Relaxed structures: Fd-3m Bi2Ir2O7(111) on P63/mmc Ru(0001)

1 cell of Bi2Ir2O7(111) on 7 of Ru(0001), with [01-1] along [5-4-10]; the film is strained by −2.0% and −2.0% in the plane and +1.8% along its normal. The learned potential PET-MAD placed the film on the substrate, for up to three pairs of terminations. DFT then relaxed up to 6 Å on each side of the interface, with the rest of the substrate held and the rest of the film rigid, and the same atoms of each slab alone.

The interface (8 Bi, 8 Ir, 28 O and 42 Ru atoms), relaxed in r2SCAN+rVV10:
86
Lattice="-1.3496 7.0126 0 -5.3983 -4.6751 0 0 0 38.4" pbc="T T F"
Ru -5.397 -3.118 7.66
Ru -4.048 -0.78 7.66
Ru -1.349 -0.78 7.66
Ru -5.397 1.557 7.66
Ru -2.698 1.557 7.66
Ru -4.048 3.895 7.66
Ru -1.349 3.895 7.66
Ru -5.398 -1.558 9.712
Ru -2.699 -1.558 9.712
Ru -4.049 0.779 9.712
Ru -1.349 0.78 9.712
Ru -5.398 3.117 9.712
Ru -2.699 3.117 9.712
Ru -1.349 5.455 9.712
Ru -5.399 -3.118 11.863
Ru -4.049 -0.78 11.863
Ru -1.35 -0.78 11.863
Ru -5.399 1.557 11.863
Ru -2.7 1.557 11.863
Ru -4.049 3.895 11.863
Ru -1.35 3.895 11.863
Ru -5.397 -1.555 14
Ru -2.714 -1.559 14.016
Ru -4.058 0.777 13.999
Ru -1.354 0.777 13.991
Ru -5.394 3.104 14.015
Ru -2.696 3.126 14.017
Ru -1.346 5.447 13.999
Ru -5.367 -3.092 16.092
Ru -1.341 -0.821 16.092
Ru -2.738 1.57 16.093
Ru -4.047 -0.769 16.154
Ru -5.41 1.554 16.154
Ru -4.051 3.894 16.164
Ru -1.341 3.886 16.152
Ru -1.351 0.779 18
Ru -2.72 -1.6 18.207
Ru -5.353 3.118 18.207
Ru -2.721 3.154 18.203
Ru -5.388 -1.643 18.279
Ru -3.985 0.824 18.28
Ru -1.424 5.484 18.279
O -5.957 -1.653 20.248
O -3.693 0.343 20.249
O -1.152 5.979 20.247
Ir -4.028 -1.575 20.648
Bi -1.352 0.776 20.582
Ir -4.724 1.975 20.649
Ir -2.051 4.271 20.649
O -4.408 -3.443 21.215
O -2.129 -1.476 21.215
O -2.916 2.578 21.216
O -4.268 -1.295 22.711
O -1.351 0.781 22.677
O -4.845 1.626 22.711
O -1.688 4.339 22.711
Bi -4.729 -3.504 23.696
Bi -2.022 -1.167 23.696
Ir -5.399 0 23.721
Bi -2.701 2.332 23.695
O -4.051 3.892 24.48
O -5.952 -1.6 24.75
O -3.735 0.322 24.748
O -6.509 1.282 24.748
O -5.072 -3.569 26.211
O -1.906 -0.827 26.21
O -2.468 2.072 26.216
Ir -3.376 0.393 26.731
Ir -0.674 2.733 26.73
Ir -1.347 6.235 26.73
Bi -4.049 3.899 26.806
O -4.284 -1.285 27.257
O -4.84 1.616 27.253
O -1.672 4.356 27.257
O -3.019 0.464 28.681
O -0.793 2.39 28.682
O -1.588 6.507 28.68
O -4.048 3.898 28.984
Ir -1.347 0.784 29.735
Bi -4.073 -1.525 29.847
Bi -4.733 1.907 29.84
Bi -1.98 4.299 29.84
O -5.046 -3.567 30.649
O -1.916 -0.855 30.649
O -2.481 2.091 30.651
O -5.397 0.002 30.787

The strained slab of Fd-3m Bi2Ir2O7(111) alone (8 Bi, 8 Ir and 28 O atoms), relaxed in r2SCAN+rVV10:
44
Lattice="-1.3496 7.0126 0 -5.3983 -4.6751 0 0 0 24" pbc="T T F"
O -5.945 -1.592 6.76
O -3.755 0.306 6.766
O -6.49 1.254 6.76
Bi -1.354 0.761 6.991
Ir -4.087 -1.527 7.327
Ir -4.742 1.885 7.329
Ir -1.965 4.285 7.326
O -4.418 -3.458 7.787
O -2.123 -1.468 7.782
O -2.901 2.562 7.787
O -1.348 0.771 9.09
O -4.252 -1.331 9.257
O -4.823 1.643 9.258
O -1.713 4.335 9.257
Bi -4.754 -3.521 10.217
Bi -2.011 -1.146 10.219
Ir -5.395 -0.008 10.22
Bi -2.675 2.304 10.216
O -4.048 3.883 10.931
O -5.95 -1.607 11.258
O -3.733 0.31 11.257
O -6.504 1.272 11.256
O -5.068 -3.579 12.726
O -1.903 -0.837 12.725
O -2.464 2.062 12.731
Ir -3.373 0.383 13.246
Ir -0.671 2.723 13.245
Ir -1.343 6.225 13.245
Bi -4.045 3.889 13.321
O -4.281 -1.295 13.772
O -4.836 1.606 13.768
O -1.668 4.346 13.772
O -3.015 0.454 15.196
O -0.79 2.38 15.197
O -1.584 6.497 15.195
O -4.045 3.887 15.499
Ir -1.344 0.774 16.25
Bi -4.07 -1.535 16.362
Bi -4.73 1.897 16.355
Bi -1.977 4.288 16.355
O -5.042 -3.577 17.164
O -1.913 -0.865 17.164
O -2.478 2.081 17.166
O -5.394 -0.008 17.302

The interface (8 Bi, 8 Ir, 28 O and 42 Ru atoms), relaxed in r2SCAN+rVV10:
86
Lattice="-1.3496 7.0126 0 -5.3983 -4.6751 0 0 0 38.4" pbc="T T F"
Ru -5.397 -3.118 7.635
Ru -4.048 -0.78 7.635
Ru -1.349 -0.78 7.635
Ru -5.397 1.557 7.635
Ru -2.698 1.557 7.635
Ru -4.048 3.895 7.635
Ru -1.349 3.895 7.635
Ru -5.398 -1.558 9.687
Ru -2.699 -1.558 9.687
Ru -4.049 0.779 9.687
Ru -1.349 0.78 9.687
Ru -5.398 3.117 9.687
Ru -2.699 3.117 9.687
Ru -1.349 5.455 9.687
Ru -5.399 -3.118 11.838
Ru -4.049 -0.78 11.838
Ru -1.35 -0.78 11.838
Ru -5.399 1.557 11.838
Ru -2.7 1.557 11.838
Ru -4.049 3.895 11.838
Ru -1.35 3.895 11.838
Ru -5.39 -1.561 13.987
Ru -2.706 -1.552 13.981
Ru -4.042 0.778 13.983
Ru -1.357 0.768 13.983
Ru -5.401 3.115 13.993
Ru -2.708 3.105 13.988
Ru -1.356 5.462 13.987
Ru -5.396 -3.117 16.113
Ru -4.056 -0.771 16.122
Ru -1.353 -0.788 16.124
Ru -5.404 1.56 16.116
Ru -2.691 1.557 16.124
Ru -4.049 3.891 16.115
Ru -1.351 3.893 16.057
Ru -5.399 3.12 18.126
Ru -5.392 -1.575 18.151
Ru -2.765 -1.565 18.191
Ru -1.311 0.728 18.194
Ru -4.027 0.839 18.19
Ru -2.717 3.116 18.154
Ru -1.344 5.467 18.155
O -1.349 3.893 19.509
O -3.123 -1.649 20.238
O -1.073 0.484 20.247
O -3.942 1.189 20.239
Bi -6.104 1.149 21.109
Bi -5.451 -2.289 21.173
Bi -3.342 3.537 21.155
Ir -2.715 0.006 21.264
O -5.41 3.129 21.851
O -1.545 -1.258 22.257
O -4.387 -0.387 22.258
O -2.208 1.651 22.259
O -5.64 -2.088 23.665
O -6.184 0.855 23.676
O -3.059 3.583 23.669
Ir -4.733 -0.392 24.207
Ir -2.045 1.954 24.208
Bi -5.413 3.108 24.23
Ir -2.705 5.464 24.206
O -3.271 -1.622 24.737
O -1.022 0.334 24.734
O -3.84 1.304 24.737
O -5.085 -0.451 26.191
O -1.917 2.285 26.192
O -2.477 5.191 26.188
O -5.416 3.119 26.556
Bi -3.376 -1.898 27.24
Bi -4.032 1.528 27.25
Ir -1.364 3.9 27.243
Bi -0.737 0.383 27.252
O -5.625 -2.085 28.23
O -6.193 0.865 28.227
O -3.067 3.573 28.227
O -2.716 0.001 28.405
O -3.486 -2.218 29.735
O -0.396 0.451 29.72
O -4.258 1.787 29.724
Ir -5.457 -2.285 30.165
Ir -6.111 1.114 30.161
Ir -3.324 3.524 30.166
Bi -2.727 -0.004 30.506
O -5.13 -0.459 30.762
O -1.91 2.326 30.757
O -2.452 5.159 30.764

The strained slab of Fd-3m Bi2Ir2O7(111) alone (8 Bi, 8 Ir and 28 O atoms), relaxed in r2SCAN+rVV10:
44
Lattice="-1.3496 7.0126 0 -5.3983 -4.6751 0 0 0 24" pbc="T T F"
O -3.271 -1.626 6.816
O -1.017 0.326 6.816
O -3.833 1.302 6.816
O -1.357 3.898 6.761
Bi -5.424 -2.314 7.636
Bi -6.093 1.14 7.643
Bi -3.353 3.51 7.636
Ir -2.707 0 7.754
O -5.405 3.12 8.563
O -1.583 -1.298 8.767
O -4.394 -0.325 8.767
O -2.145 1.625 8.768
O -5.636 -2.07 10.187
O -6.196 0.838 10.185
O -3.036 3.574 10.187
Ir -4.734 -0.389 10.717
Ir -2.031 1.951 10.719
Bi -5.406 3.119 10.699
Ir -2.704 5.453 10.717
O -3.264 -1.609 11.245
O -1.03 0.323 11.237
O -3.825 1.291 11.239
O -5.081 -0.457 12.711
O -1.914 2.279 12.712
O -2.473 5.185 12.709
O -5.412 3.113 13.077
Bi -3.372 -1.904 13.761
Bi -0.733 0.376 13.773
Bi -4.028 1.522 13.77
Ir -1.36 3.894 13.764
O -5.621 -2.091 14.75
O -6.189 0.859 14.748
O -3.063 3.567 14.747
O -2.712 -0.006 14.925
O -0.392 0.444 16.24
O -4.255 1.78 16.245
O -3.482 -2.225 16.256
Ir -5.453 -2.291 16.685
Ir -6.107 1.108 16.681
Ir -3.32 3.518 16.686
Bi -2.724 -0.01 17.027
O -5.126 -0.465 17.282
O -1.906 2.32 17.277
O -2.448 5.153 17.285
